Relaxed point defects in Ag3Ta4O12 (Im-3)

Each is one defect in a periodic cell, named by the atoms that it adds and removes. Nearby atoms may have rearranged, and its site needn't be the most stable one. Unless it was free, the lattice is the bulk crystal's, which may come from another functional.

One O vacancy (Ag12O47Ta16, net moment 1.7 μB), relaxed in r2SCAN:
75
Lattice="-7.782 -7.782 0 -7.782 0 7.782 15.5639 15.5639 -15.5639" pbc="T T T"
O 11.676 13.336 -13.851
Ta 5.843 5.845 -13.624
Ag 7.782 7.914 -11.819
O 5.599 6.099 -11.691
O 5.81 9.466 -11.731
Ag 7.782 11.629 -11.675
Ag 3.913 7.788 -11.627
O 9.446 11.661 -10.032
O 7.782 9.44 -9.851
Ta 9.731 13.597 -9.751
Ta 1.926 1.928 -9.676
Ta 5.855 9.71 -9.676
O 3.896 5.581 -9.539
O 2.201 7.782 -9.463
O 5.548 7.791 -9.481
Ag 3.857 3.95 -7.871
O 1.707 2.217 -7.757
O 1.718 5.573 -7.789
Ag 3.871 7.715 -7.805
O 6.075 9.999 -7.757
Ag 7.782 11.71 -7.799
O 6.064 13.355 -7.789
O 3.888 5.554 -6.069
O 2.175 7.84 -6.103
O 5.521 7.803 -6.116
O 3.954 10.143 -6.047
Ta 5.84 5.864 -5.85
Ta 2.186 9.791 -5.853
Ta -1.867 1.937 -5.792
Ta 1.867 1.937 -5.792
Ta 1.938 5.845 -5.842
O 0 1.566 -5.568
O 0 6.168 -5.623
O -1.592 3.892 -5.55
O 1.592 3.892 -5.55
O -2.174 -1.7 -3.913
O -2.201 1.694 -3.888
Ag 0 3.932 -3.858
O 2.183 6.099 -3.91
O 1.972 9.466 -3.949
Ag -3.913 0.006 -3.845
O 0 1.665 -2.204
O -1.648 3.888 -2.217
O 1.648 3.888 -2.217
O 0 6.153 -2.207
Ta -1.923 5.834 -1.972
Ta 1.923 5.834 -1.972
Ta -1.939 1.928 -1.919
O -3.896 -2.201 -1.757
O -5.548 0.009 -1.699
O -2.201 0 -1.681
O -3.888 2.22 -1.727
Ag -3.857 -3.832 -0.089
O -6.161 -5.598 0.048
Ag -7.782 -3.856 0.006
O -6.083 -2.203 -0.011
Ag -3.871 -0.067 -0.023
O -1.621 2.184 0.048
O -1.699 5.579 -0.011
O -5.521 0.021 1.666
O -2.175 0.058 1.679
O -3.954 2.361 1.735
Ta -5.84 -1.918 1.932
Ta -2.186 2.009 1.929
O -9.359 -3.92 2.208
O -6.205 -3.92 2.208
O -7.782 -1.62 2.155
O -5.608 -1.7 3.869
O -5.581 1.694 3.894
Ag -7.782 -0.052 3.959
O -9.446 -3.903 5.532
O -7.782 -1.689 5.601
Ta -9.731 -1.967 5.813
Ta -13.625 -5.854 5.863
O -11.675 -5.562 6.055
